Relaxed structures from a DFT study of the reaction Bi (adatom) + Si (top layer) → Bi (top layer) + Si (adatom) (incorporation of an adatom) on clean Si(001)-2×1, strained by −1.5% in its plane

They can include metastable forms and reference structures, such as a clean host or a free molecule. Learned potentials proposed many of the starting structures, and made any amorphous part.

A slab (BiH32Si112, net moment 1 μB), relaxed in r2SCAN+rVV10 with the first 64 atoms held:
145
Lattice="15.1441 0 0 0 15.1441 0 0 0 25" pbc="T T F"
H 1.893 0.771 6
H 5.679 0.771 6
H 9.465 0.771 6
H 13.251 0.771 6
H 1.893 3.015 6
H 5.679 3.015 6
H 9.465 3.015 6
H 13.251 3.015 6
H 1.893 4.557 6
H 5.679 4.557 6
H 9.465 4.557 6
H 13.251 4.557 6
H 1.893 6.801 6
H 5.679 6.801 6
H 9.465 6.801 6
H 13.251 6.801 6
H 1.893 8.343 6
H 5.679 8.343 6
H 9.465 8.343 6
H 13.251 8.343 6
H 1.893 10.587 6
H 5.679 10.587 6
H 9.465 10.587 6
H 13.251 10.587 6
H 1.893 12.129 6
H 5.679 12.129 6
H 9.465 12.129 6
H 13.251 12.129 6
H 1.893 14.373 6
H 5.679 14.373 6
H 9.465 14.373 6
H 13.251 14.373 6
Si 1.893 1.893 6.98
Si 5.679 1.893 6.98
Si 9.465 1.893 6.98
Si 13.251 1.893 6.98
Si 1.893 5.679 6.98
Si 5.679 5.679 6.98
Si 9.465 5.679 6.98
Si 13.251 5.679 6.98
Si 1.893 9.465 6.98
Si 5.679 9.465 6.98
Si 9.465 9.465 6.98
Si 13.251 9.465 6.98
Si 1.893 13.251 6.98
Si 5.679 13.251 6.98
Si 9.465 13.251 6.98
Si 13.251 13.251 6.98
Si 0 1.893 8.354
Si 3.786 1.893 8.354
Si 7.572 1.893 8.354
Si 11.358 1.893 8.354
Si 0 5.679 8.354
Si 3.786 5.679 8.354
Si 7.572 5.679 8.354
Si 11.358 5.679 8.354
Si 0 9.465 8.354
Si 3.786 9.465 8.354
Si 7.572 9.465 8.354
Si 11.358 9.465 8.354
Si 0 13.251 8.354
Si 3.786 13.251 8.354
Si 7.572 13.251 8.354
Si 11.358 13.251 8.354
Si 3.805 0.001 9.723
Si 7.512 0.001 9.726
Si 11.378 0.003 9.721
Si 15.085 0.002 9.722
Si 3.85 3.786 9.726
Si 7.556 3.786 9.728
Si 11.419 3.786 9.729
Si 15.124 3.786 9.728
Si 3.805 7.571 9.723
Si 7.512 7.571 9.726
Si 11.377 7.569 9.721
Si 15.085 7.57 9.722
Si 3.852 11.358 9.728
Si 7.551 11.358 9.728
Si 11.409 11.358 9.73
Si 15.125 11.358 9.728
Si 1.868 0 11
Si 9.445 0.002 10.999
Si 1.92 3.786 11.002
Si 9.492 3.787 11.012
Si 1.867 7.572 11
Si 9.445 7.573 11
Si 1.92 11.358 11.002
Si 9.482 11.36 11.015
Si 5.65 0.001 11.191
Si 13.226 0.009 11.183
Si 5.708 3.786 11.195
Si 13.277 3.786 11.199
Si 5.65 7.571 11.19
Si 13.226 7.562 11.184
Si 5.707 11.359 11.202
Si 13.272 11.357 11.191
Si 1.891 1.893 12.346
Si 1.891 5.68 12.346
Si 1.894 9.464 12.347
Si 9.43 9.46 12.346
Si 1.894 13.253 12.347
Si 9.432 13.261 12.347
Si 9.458 1.89 12.352
Si 9.457 5.684 12.355
Si 5.678 1.893 12.613
Si 13.247 1.891 12.618
Si 5.677 5.679 12.611
Si 13.246 5.68 12.62
Si 5.681 9.455 12.615
Si 13.268 9.454 12.597
Si 5.683 13.262 12.616
Si 13.268 13.261 12.596
Si 11.265 9.469 13.845
Si 11.268 13.241 13.848
Si 0.095 1.778 13.891
Si 7.662 1.78 13.9
Si 3.687 2.005 13.89
Si 11.254 2.012 13.898
Si 3.687 5.569 13.889
Si 11.255 5.556 13.903
Si 0.096 5.791 13.891
Si 7.659 5.789 13.901
Si 0.1 9.345 13.892
Si 7.673 9.361 13.883
Si 3.691 9.578 13.888
Si 3.691 13.142 13.888
Si 0.099 13.366 13.89
Si 7.675 13.357 13.884
Si 2.794 0 14.629
Si 10.311 0.043 14.65
Si 0.988 3.784 14.628
Si 8.555 3.785 14.631
Si 10.305 7.524 14.647
Si 2.799 7.575 14.631
Si 0.985 11.356 14.626
Si 8.203 11.358 14.972
Si 10.57 11.355 15.023
Si 0.579 0 15.393
Si 3.202 3.787 15.386
Si 10.769 3.783 15.398
Si 0.584 7.568 15.394
Si 8.099 7.58 15.399
Si 3.199 11.36 15.383
Si 8.104 15.136 15.401
Bi 9.35 11.363 17.39

A slab (BiH32Si112, net moment 1 μB), relaxed in r2SCAN+rVV10 with the first 64 atoms held:
145
Lattice="15.1441 0 0 0 15.1441 0 0 0 25" pbc="T T F"
H 1.893 0.771 6
H 5.679 0.771 6
H 9.465 0.771 6
H 13.251 0.771 6
H 1.893 3.015 6
H 5.679 3.015 6
H 9.465 3.015 6
H 13.251 3.015 6
H 1.893 4.557 6
H 5.679 4.557 6
H 9.465 4.557 6
H 13.251 4.557 6
H 1.893 6.801 6
H 5.679 6.801 6
H 9.465 6.801 6
H 13.251 6.801 6
H 1.893 8.343 6
H 5.679 8.343 6
H 9.465 8.343 6
H 13.251 8.343 6
H 1.893 10.587 6
H 5.679 10.587 6
H 9.465 10.587 6
H 13.251 10.587 6
H 1.893 12.129 6
H 5.679 12.129 6
H 9.465 12.129 6
H 13.251 12.129 6
H 1.893 14.373 6
H 5.679 14.373 6
H 9.465 14.373 6
H 13.251 14.373 6
Si 1.893 1.893 6.98
Si 5.679 1.893 6.98
Si 9.465 1.893 6.98
Si 13.251 1.893 6.98
Si 1.893 5.679 6.98
Si 5.679 5.679 6.98
Si 9.465 5.679 6.98
Si 13.251 5.679 6.98
Si 1.893 9.465 6.98
Si 5.679 9.465 6.98
Si 9.465 9.465 6.98
Si 13.251 9.465 6.98
Si 1.893 13.251 6.98
Si 5.679 13.251 6.98
Si 9.465 13.251 6.98
Si 13.251 13.251 6.98
Si 0 1.893 8.354
Si 3.786 1.893 8.354
Si 7.572 1.893 8.354
Si 11.358 1.893 8.354
Si 0 5.679 8.354
Si 3.786 5.679 8.354
Si 7.572 5.679 8.354
Si 11.358 5.679 8.354
Si 0 9.465 8.354
Si 3.786 9.465 8.354
Si 7.572 9.465 8.354
Si 11.358 9.465 8.354
Si 0 13.251 8.354
Si 3.786 13.251 8.354
Si 7.572 13.251 8.354
Si 11.358 13.251 8.354
Si 3.845 -0.001 9.724
Si 7.561 0.002 9.735
Si 11.413 0.002 9.733
Si 15.114 0.003 9.736
Si 3.805 3.784 9.72
Si 7.511 3.788 9.732
Si 11.373 3.785 9.72
Si 15.098 3.777 9.707
Si 3.848 7.574 9.723
Si 7.546 7.571 9.73
Si 11.402 7.571 9.726
Si 15.14 7.581 9.71
Si 3.807 11.359 9.724
Si 7.523 11.353 9.738
Si 11.375 11.357 9.727
Si 15.08 11.359 9.726
Si 1.916 0.002 11.002
Si 9.495 0.011 11.031
Si 1.869 3.782 10.996
Si 9.446 3.766 11.018
Si 1.92 7.575 11.002
Si 9.48 7.563 11.028
Si 9.455 11.343 11.03
Si 1.867 11.361 10.998
Si 13.242 3.752 11.148
Si 13.287 7.603 11.146
Si 13.262 0.015 11.214
Si 5.642 3.78 11.19
Si 5.696 7.573 11.196
Si 5.65 11.36 11.194
Si 13.218 11.37 11.194
Si 5.702 15.142 11.189
Si 1.886 1.896 12.35
Si 1.877 5.675 12.336
Si 9.321 5.66 12.35
Si 1.891 9.47 12.345
Si 1.889 13.252 12.346
Si 9.479 1.899 12.394
Si 9.446 9.444 12.386
Si 9.465 13.247 12.359
Si 13.313 5.678 12.476
Si 5.673 1.886 12.607
Si 13.22 1.913 12.645
Si 5.646 5.673 12.602
Si 5.672 9.471 12.613
Si 13.261 9.469 12.605
Si 5.679 13.253 12.613
Si 13.24 13.258 12.625
Si 11.301 5.684 13.646
Si 3.685 1.782 13.891
Si 0.084 2.014 13.887
Si 7.65 2.014 13.891
Si 0.071 5.568 13.869
Si 7.597 5.558 13.914
Si 3.663 5.785 13.879
Si 3.682 9.352 13.891
Si 11.285 9.423 13.909
Si 0.096 9.592 13.887
Si 7.656 9.553 13.893
Si 0.093 13.145 13.888
Si 7.668 13.155 13.893
Si 3.686 13.362 13.888
Si 11.254 13.389 13.914
Si 11.233 1.88 13.963
Si 0.98 0.009 14.629
Si 8.55 0.02 14.634
Si 2.777 3.782 14.629
Si 0.962 7.573 14.612
Si 2.793 11.358 14.631
Si 10.322 11.404 14.663
Si 10.386 3.85 14.971
Si 10.51 7.498 15.018
Si 8.159 7.553 14.974
Si 3.194 0 15.383
Si 10.759 0.034 15.388
Si 0.549 3.797 15.384
Si 8.047 3.784 15.414
Si 3.174 7.564 15.378
Si 0.576 11.367 15.393
Si 8.111 11.359 15.373
Bi 11.939 5.622 16.299

A slab (BiH32Si112, net moment 1 μB), relaxed in r2SCAN+rVV10 with the first 64 atoms held:
145
Lattice="15.1441 0 0 0 15.1441 0 0 0 25" pbc="T T F"
H 1.893 0.771 6
H 5.679 0.771 6
H 9.465 0.771 6
H 13.251 0.771 6
H 1.893 3.015 6
H 5.679 3.015 6
H 9.465 3.015 6
H 13.251 3.015 6
H 1.893 4.557 6
H 5.679 4.557 6
H 9.465 4.557 6
H 13.251 4.557 6
H 1.893 6.801 6
H 5.679 6.801 6
H 9.465 6.801 6
H 13.251 6.801 6
H 1.893 8.343 6
H 5.679 8.343 6
H 9.465 8.343 6
H 13.251 8.343 6
H 1.893 10.587 6
H 5.679 10.587 6
H 9.465 10.587 6
H 13.251 10.587 6
H 1.893 12.129 6
H 5.679 12.129 6
H 9.465 12.129 6
H 13.251 12.129 6
H 1.893 14.373 6
H 5.679 14.373 6
H 9.465 14.373 6
H 13.251 14.373 6
Si 1.893 1.893 6.98
Si 5.679 1.893 6.98
Si 9.465 1.893 6.98
Si 13.251 1.893 6.98
Si 1.893 5.679 6.98
Si 5.679 5.679 6.98
Si 9.465 5.679 6.98
Si 13.251 5.679 6.98
Si 1.893 9.465 6.98
Si 5.679 9.465 6.98
Si 9.465 9.465 6.98
Si 13.251 9.465 6.98
Si 1.893 13.251 6.98
Si 5.679 13.251 6.98
Si 9.465 13.251 6.98
Si 13.251 13.251 6.98
Si 0 1.893 8.354
Si 3.786 1.893 8.354
Si 7.572 1.893 8.354
Si 11.358 1.893 8.354
Si 0 5.679 8.354
Si 3.786 5.679 8.354
Si 7.572 5.679 8.354
Si 11.358 5.679 8.354
Si 0 9.465 8.354
Si 3.786 9.465 8.354
Si 7.572 9.465 8.354
Si 11.358 9.465 8.354
Si 0 13.251 8.354
Si 3.786 13.251 8.354
Si 7.572 13.251 8.354
Si 11.358 13.251 8.354
Si 15.085 0.001 9.724
Si 3.85 3.785 9.726
Si 7.556 3.787 9.727
Si 11.408 3.791 9.738
Si 15.124 3.785 9.724
Si 3.79 7.563 9.71
Si 7.528 7.573 9.725
Si 11.383 7.573 9.73
Si 15.082 7.57 9.723
Si 3.833 11.368 9.707
Si 7.558 11.359 9.72
Si 11.42 11.357 9.732
Si 15.125 11.36 9.72
Si 3.816 15.141 9.736
Si 7.518 15.142 9.733
Si 11.37 15.142 9.735
Si 1.919 3.783 10.998
Si 9.477 3.801 11.03
Si 1.865 7.569 11.002
Si 9.449 7.582 11.027
Si 1.917 11.362 10.996
Si 9.485 11.379 11.017
Si 1.87 15.142 11.002
Si 9.435 15.133 11.031
Si 5.643 7.541 11.146
Si 5.689 11.392 11.148
Si 13.229 0.002 11.19
Si 5.712 3.774 11.194
Si 13.28 3.784 11.194
Si 13.233 7.572 11.196
Si 13.288 11.365 11.19
Si 5.668 15.129 11.214
Si 1.897 1.892 12.346
Si 1.894 5.674 12.345
Si 1.909 9.469 12.336
Si 9.607 9.486 12.348
Si 9.465 1.896 12.36
Si 9.482 5.701 12.385
Si 1.901 13.248 12.35
Si 9.452 13.247 12.394
Si 5.617 9.466 12.476
Si 5.691 1.886 12.625
Si 13.252 1.891 12.614
Si 5.668 5.675 12.605
Si 13.259 5.673 12.612
Si 13.284 9.472 12.602
Si 5.711 13.23 12.646
Si 13.257 13.259 12.608
Si 7.628 9.459 13.647
Si 0.1 1.782 13.888
Si 7.676 1.754 13.914
Si 3.693 1.999 13.888
Si 11.263 1.988 13.893
Si 3.69 5.552 13.887
Si 11.274 5.588 13.892
Si 7.644 5.72 13.909
Si 0.103 5.793 13.891
Si 0.123 9.36 13.878
Si 3.715 9.575 13.868
Si 11.332 9.593 13.912
Si 3.703 13.129 13.888
Si 11.28 13.129 13.892
Si 0.102 13.363 13.892
Si 7.697 13.263 13.964
Si 0.993 3.786 14.63
Si 2.823 7.571 14.612
Si 1.01 11.362 14.629
Si 2.808 15.134 14.63
Si 10.379 15.123 14.635
Si 8.607 3.739 14.663
Si 8.415 7.645 15.021
Si 10.765 7.592 14.96
Si 8.546 11.294 14.972
Si 0.593 0 15.383
Si 3.21 3.776 15.393
Si 10.818 3.785 15.373
Si 0.611 7.581 15.377
Si 3.238 11.346 15.384
Si 10.884 11.361 15.421
Si 8.17 15.11 15.39
Bi 6.991 9.526 16.3

A slab (BiH32Si112, net moment 1 μB), relaxed in r2SCAN+rVV10 with the first 64 atoms held:
145
Lattice="15.1441 0 0 0 15.1441 0 0 0 25" pbc="T T F"
H 1.893 0.771 6
H 5.679 0.771 6
H 9.465 0.771 6
H 13.251 0.771 6
H 1.893 3.015 6
H 5.679 3.015 6
H 9.465 3.015 6
H 13.251 3.015 6
H 1.893 4.557 6
H 5.679 4.557 6
H 9.465 4.557 6
H 13.251 4.557 6
H 1.893 6.801 6
H 5.679 6.801 6
H 9.465 6.801 6
H 13.251 6.801 6
H 1.893 8.343 6
H 5.679 8.343 6
H 9.465 8.343 6
H 13.251 8.343 6
H 1.893 10.587 6
H 5.679 10.587 6
H 9.465 10.587 6
H 13.251 10.587 6
H 1.893 12.129 6
H 5.679 12.129 6
H 9.465 12.129 6
H 13.251 12.129 6
H 1.893 14.373 6
H 5.679 14.373 6
H 9.465 14.373 6
H 13.251 14.373 6
Si 1.893 1.893 6.98
Si 5.679 1.893 6.98
Si 9.465 1.893 6.98
Si 13.251 1.893 6.98
Si 1.893 5.679 6.98
Si 5.679 5.679 6.98
Si 9.465 5.679 6.98
Si 13.251 5.679 6.98
Si 1.893 9.465 6.98
Si 5.679 9.465 6.98
Si 9.465 9.465 6.98
Si 13.251 9.465 6.98
Si 1.893 13.251 6.98
Si 5.679 13.251 6.98
Si 9.465 13.251 6.98
Si 13.251 13.251 6.98
Si 0 1.893 8.354
Si 3.786 1.893 8.354
Si 7.572 1.893 8.354
Si 11.358 1.893 8.354
Si 0 5.679 8.354
Si 3.786 5.679 8.354
Si 7.572 5.679 8.354
Si 11.358 5.679 8.354
Si 0 9.465 8.354
Si 3.786 9.465 8.354
Si 7.572 9.465 8.354
Si 11.358 9.465 8.354
Si 0 13.251 8.354
Si 3.786 13.251 8.354
Si 7.572 13.251 8.354
Si 11.358 13.251 8.354
Si 3.85 0 9.726
Si 7.556 0 9.728
Si 11.419 0 9.728
Si 15.125 0 9.727
Si 3.806 3.785 9.724
Si 7.512 3.785 9.726
Si 11.377 3.783 9.72
Si 15.086 3.784 9.721
Si 3.852 7.572 9.728
Si 7.55 7.572 9.728
Si 11.408 7.572 9.729
Si 15.126 7.572 9.727
Si 3.806 11.359 9.724
Si 7.512 11.359 9.727
Si 11.377 11.361 9.721
Si 15.085 11.36 9.722
Si 1.92 0 11.002
Si 9.492 0.001 11.01
Si 1.868 3.786 11
Si 9.445 3.786 11
Si 1.921 7.572 11.003
Si 9.482 7.571 11.015
Si 1.868 11.359 11
Si 9.444 11.359 11.001
Si 5.708 0 11.197
Si 13.277 0 11.197
Si 5.65 3.785 11.192
Si 13.226 3.777 11.181
Si 5.707 7.572 11.204
Si 13.272 7.573 11.189
Si 5.65 11.359 11.192
Si 13.225 11.368 11.182
Si 1.89 1.894 12.346
Si 1.893 5.678 12.346
Si 9.431 5.671 12.347
Si 1.893 9.467 12.347
Si 9.43 9.472 12.346
Si 1.891 13.25 12.346
Si 9.458 1.897 12.353
Si 9.458 13.248 12.354
Si 5.678 1.894 12.615
Si 13.246 1.895 12.615
Si 5.682 5.668 12.618
Si 13.268 5.669 12.594
Si 5.682 9.475 12.618
Si 13.267 9.476 12.594
Si 5.677 13.251 12.616
Si 13.246 13.251 12.616
Si 11.269 5.691 13.846
Si 11.266 9.459 13.845
Si 3.685 1.784 13.89
Si 11.257 1.773 13.898
Si 0.093 2.006 13.889
Si 7.664 2.003 13.901
Si 0.098 5.561 13.889
Si 7.676 5.57 13.884
Si 3.69 5.79 13.889
Si 3.69 9.357 13.889
Si 0.097 9.581 13.889
Si 7.675 9.568 13.885
Si 0.094 13.137 13.889
Si 7.663 13.139 13.902
Si 3.686 13.363 13.891
Si 11.257 13.376 13.9
Si 0.982 0 14.628
Si 10.317 3.743 14.649
Si 2.788 3.789 14.629
Si 0.983 7.571 14.625
Si 2.789 11.358 14.629
Si 10.315 11.407 14.649
Si 8.562 15.143 14.63
Si 8.203 7.569 14.974
Si 10.571 7.575 15.025
Si 3.196 0.002 15.386
Si 10.776 0.003 15.399
Si 0.573 3.784 15.394
Si 8.111 3.792 15.401
Si 3.197 7.573 15.383
Si 8.109 11.348 15.399
Si 0.574 11.359 15.392
Bi 9.35 7.563 17.392

A slab (BiH32Si112, net moment 1 μB), relaxed in r2SCAN+rVV10 with the first 64 atoms held:
145
Lattice="15.1441 0 0 0 15.1441 0 0 0 25" pbc="T T F"
H 1.893 0.771 6
H 5.679 0.771 6
H 9.465 0.771 6
H 13.251 0.771 6
H 1.893 3.015 6
H 5.679 3.015 6
H 9.465 3.015 6
H 13.251 3.015 6
H 1.893 4.557 6
H 5.679 4.557 6
H 9.465 4.557 6
H 13.251 4.557 6
H 1.893 6.801 6
H 5.679 6.801 6
H 9.465 6.801 6
H 13.251 6.801 6
H 1.893 8.343 6
H 5.679 8.343 6
H 9.465 8.343 6
H 13.251 8.343 6
H 1.893 10.587 6
H 5.679 10.587 6
H 9.465 10.587 6
H 13.251 10.587 6
H 1.893 12.129 6
H 5.679 12.129 6
H 9.465 12.129 6
H 13.251 12.129 6
H 1.893 14.373 6
H 5.679 14.373 6
H 9.465 14.373 6
H 13.251 14.373 6
Si 1.893 1.893 6.98
Si 5.679 1.893 6.98
Si 9.465 1.893 6.98
Si 13.251 1.893 6.98
Si 1.893 5.679 6.98
Si 5.679 5.679 6.98
Si 9.465 5.679 6.98
Si 13.251 5.679 6.98
Si 1.893 9.465 6.98
Si 5.679 9.465 6.98
Si 9.465 9.465 6.98
Si 13.251 9.465 6.98
Si 1.893 13.251 6.98
Si 5.679 13.251 6.98
Si 9.465 13.251 6.98
Si 13.251 13.251 6.98
Si 0 1.893 8.354
Si 3.786 1.893 8.354
Si 7.572 1.893 8.354
Si 11.358 1.893 8.354
Si 0 5.679 8.354
Si 3.786 5.679 8.354
Si 7.572 5.679 8.354
Si 11.358 5.679 8.354
Si 0 9.465 8.354
Si 3.786 9.465 8.354
Si 7.572 9.465 8.354
Si 11.358 9.465 8.354
Si 0 13.251 8.354
Si 3.786 13.251 8.354
Si 7.572 13.251 8.354
Si 11.358 13.251 8.354
Si 7.578 0.006 9.745
Si 11.411 0.004 9.743
Si 15.105 0.007 9.742
Si 3.797 3.783 9.719
Si 7.503 3.774 9.712
Si 11.388 3.776 9.711
Si 15.091 3.775 9.713
Si 3.841 7.581 9.719
Si 7.537 7.584 9.714
Si 11.41 7.579 9.721
Si 15.129 7.578 9.719
Si 3.827 11.353 9.739
Si 7.527 11.354 9.743
Si 11.368 11.356 9.735
Si 15.094 11.363 9.72
Si 3.838 15.138 9.717
Si 1.911 -0.001 11
Si 9.442 3.738 10.96
Si 1.864 3.784 11.002
Si 1.918 7.574 11.002
Si 9.469 7.609 10.981
Si 1.878 11.359 11
Si 9.508 0.031 11.071
Si 9.445 11.34 11.053
Si 13.254 0.031 11.236
Si 5.643 3.777 11.174
Si 13.242 3.753 11.167
Si 5.691 7.597 11.183
Si 13.279 7.587 11.173
Si 5.678 11.331 11.229
Si 13.233 11.387 11.176
Si 5.699 15.115 11.171
Si 9.426 5.661 12.19
Si 1.878 1.891 12.348
Si 1.884 5.68 12.345
Si 1.912 9.468 12.348
Si 1.895 13.251 12.344
Si 9.514 1.946 12.437
Si 9.445 9.435 12.421
Si 9.471 13.251 12.384
Si 13.291 5.659 12.524
Si 5.626 1.863 12.564
Si 5.629 5.69 12.553
Si 13.297 9.497 12.578
Si 5.687 13.241 12.626
Si 13.248 13.263 12.628
Si 13.202 1.928 12.692
Si 5.728 9.44 12.686
Si 11.238 5.653 13.606
Si 7.654 5.662 13.699
Si 7.599 1.856 13.828
Si 3.673 1.767 13.887
Si 0.089 2.015 13.9
Si 0.082 5.565 13.879
Si 3.68 5.794 13.882
Si 3.7 9.342 13.903
Si 11.329 9.511 13.866
Si 0.114 9.594 13.885
Si 0.102 13.144 13.89
Si 7.668 13.107 13.927
Si 3.689 13.357 13.889
Si 11.271 13.408 13.935
Si 7.726 9.47 14.03
Si 11.228 1.951 14.074
Si 0.987 0.009 14.633
Si 2.803 3.784 14.62
Si 0.973 7.572 14.616
Si 2.803 11.35 14.634
Si 10.337 11.436 14.691
Si 8.584 15.092 14.669
Si 8.21 3.793 14.924
Si 10.726 7.507 14.866
Si 8.399 7.403 15.043
Si 10.538 4.032 15.142
Si 10.783 0.046 15.419
Si 0.59 3.796 15.387
Si 3.183 7.562 15.391
Si 8.136 11.338 15.432
Si 0.588 11.366 15.393
Si 3.202 15.136 15.392
Bi 10.022 6.143 17.08

A slab (BiH32Si112, net moment 1 μB), relaxed in r2SCAN+rVV10 with the first 64 atoms held:
145
Lattice="15.1441 0 0 0 15.1441 0 0 0 25" pbc="T T F"
H 1.893 0.771 6
H 5.679 0.771 6
H 9.465 0.771 6
H 13.251 0.771 6
H 1.893 3.015 6
H 5.679 3.015 6
H 9.465 3.015 6
H 13.251 3.015 6
H 1.893 4.557 6
H 5.679 4.557 6
H 9.465 4.557 6
H 13.251 4.557 6
H 1.893 6.801 6
H 5.679 6.801 6
H 9.465 6.801 6
H 13.251 6.801 6
H 1.893 8.343 6
H 5.679 8.343 6
H 9.465 8.343 6
H 13.251 8.343 6
H 1.893 10.587 6
H 5.679 10.587 6
H 9.465 10.587 6
H 13.251 10.587 6
H 1.893 12.129 6
H 5.679 12.129 6
H 9.465 12.129 6
H 13.251 12.129 6
H 1.893 14.373 6
H 5.679 14.373 6
H 9.465 14.373 6
H 13.251 14.373 6
Si 1.893 1.893 6.98
Si 5.679 1.893 6.98
Si 9.465 1.893 6.98
Si 13.251 1.893 6.98
Si 1.893 5.679 6.98
Si 5.679 5.679 6.98
Si 9.465 5.679 6.98
Si 13.251 5.679 6.98
Si 1.893 9.465 6.98
Si 5.679 9.465 6.98
Si 9.465 9.465 6.98
Si 13.251 9.465 6.98
Si 1.893 13.251 6.98
Si 5.679 13.251 6.98
Si 9.465 13.251 6.98
Si 13.251 13.251 6.98
Si 0 1.893 8.354
Si 3.786 1.893 8.354
Si 7.572 1.893 8.354
Si 11.358 1.893 8.354
Si 0 5.679 8.354
Si 3.786 5.679 8.354
Si 7.572 5.679 8.354
Si 11.358 5.679 8.354
Si 0 9.465 8.354
Si 3.786 9.465 8.354
Si 7.572 9.465 8.354
Si 11.358 9.465 8.354
Si 0 13.251 8.354
Si 3.786 13.251 8.354
Si 7.572 13.251 8.354
Si 11.358 13.251 8.354
Si 3.806 0 9.732
Si 7.508 0.001 9.728
Si 11.373 0 9.728
Si 15.084 0.001 9.724
Si 3.853 3.789 9.738
Si 7.538 3.789 9.737
Si 11.398 3.781 9.716
Si 15.139 3.781 9.713
Si 3.824 7.573 9.725
Si 7.506 7.573 9.728
Si 11.376 7.572 9.715
Si 15.095 7.573 9.714
Si 3.851 11.355 9.741
Si 7.54 11.354 9.74
Si 11.398 11.363 9.717
Si 15.139 11.363 9.715
Si 1.865 0.001 11.007
Si 9.435 0.001 11.009
Si 1.921 3.787 11.012
Si 9.474 3.788 11.012
Si 1.885 7.574 10.983
Si 9.438 7.574 10.992
Si 1.919 11.356 11.017
Si 9.477 11.354 11.017
Si 13.276 3.748 11.136
Si 13.276 11.396 11.138
Si 5.655 -0.001 11.208
Si 13.225 0.001 11.187
Si 5.702 3.81 11.239
Si 5.661 7.572 11.221
Si 13.233 7.572 11.159
Si 5.701 11.332 11.242
Si 1.938 5.695 12.329
Si 9.488 5.692 12.336
Si 1.934 9.449 12.338
Si 9.495 9.45 12.348
Si 1.896 1.893 12.357
Si 9.469 1.893 12.359
Si 1.896 13.254 12.358
Si 9.468 13.253 12.356
Si 13.237 5.634 12.51
Si 13.237 9.51 12.513
Si 5.686 1.896 12.635
Si 13.259 1.891 12.602
Si 5.687 13.248 12.636
Si 13.259 13.256 12.599
Si 5.66 5.716 12.691
Si 5.66 9.427 12.695
Si 11.288 5.587 13.799
Si 0.067 5.696 13.753
Si 0.061 9.448 13.764
Si 11.296 9.561 13.815
Si 0.093 1.773 13.898
Si 7.681 1.779 13.916
Si 3.689 2 13.906
Si 11.28 2.007 13.889
Si 7.721 5.762 13.918
Si 7.722 9.38 13.926
Si 3.688 13.146 13.906
Si 11.279 13.147 13.882
Si 0.092 13.378 13.894
Si 7.683 13.362 13.917
Si 3.62 5.652 13.957
Si 3.619 9.489 13.963
Si 2.787 0.001 14.643
Si 10.39 0.004 14.637
Si 1.011 3.762 14.628
Si 8.635 3.762 14.64
Si 0.997 11.387 14.633
Si 8.642 11.382 14.641
Si 11.124 7.57 15.012
Si 0.393 7.57 15.103
Si 2.877 7.568 15.14
Si 8.628 7.567 15.166
Si 10.856 3.826 15.346
Si 10.862 11.334 15.347
Si 0.569 0.001 15.401
Si 8.179 -0.001 15.405
Si 3.207 3.795 15.384
Si 3.197 11.351 15.378
Bi 13.288 7.364 16.819
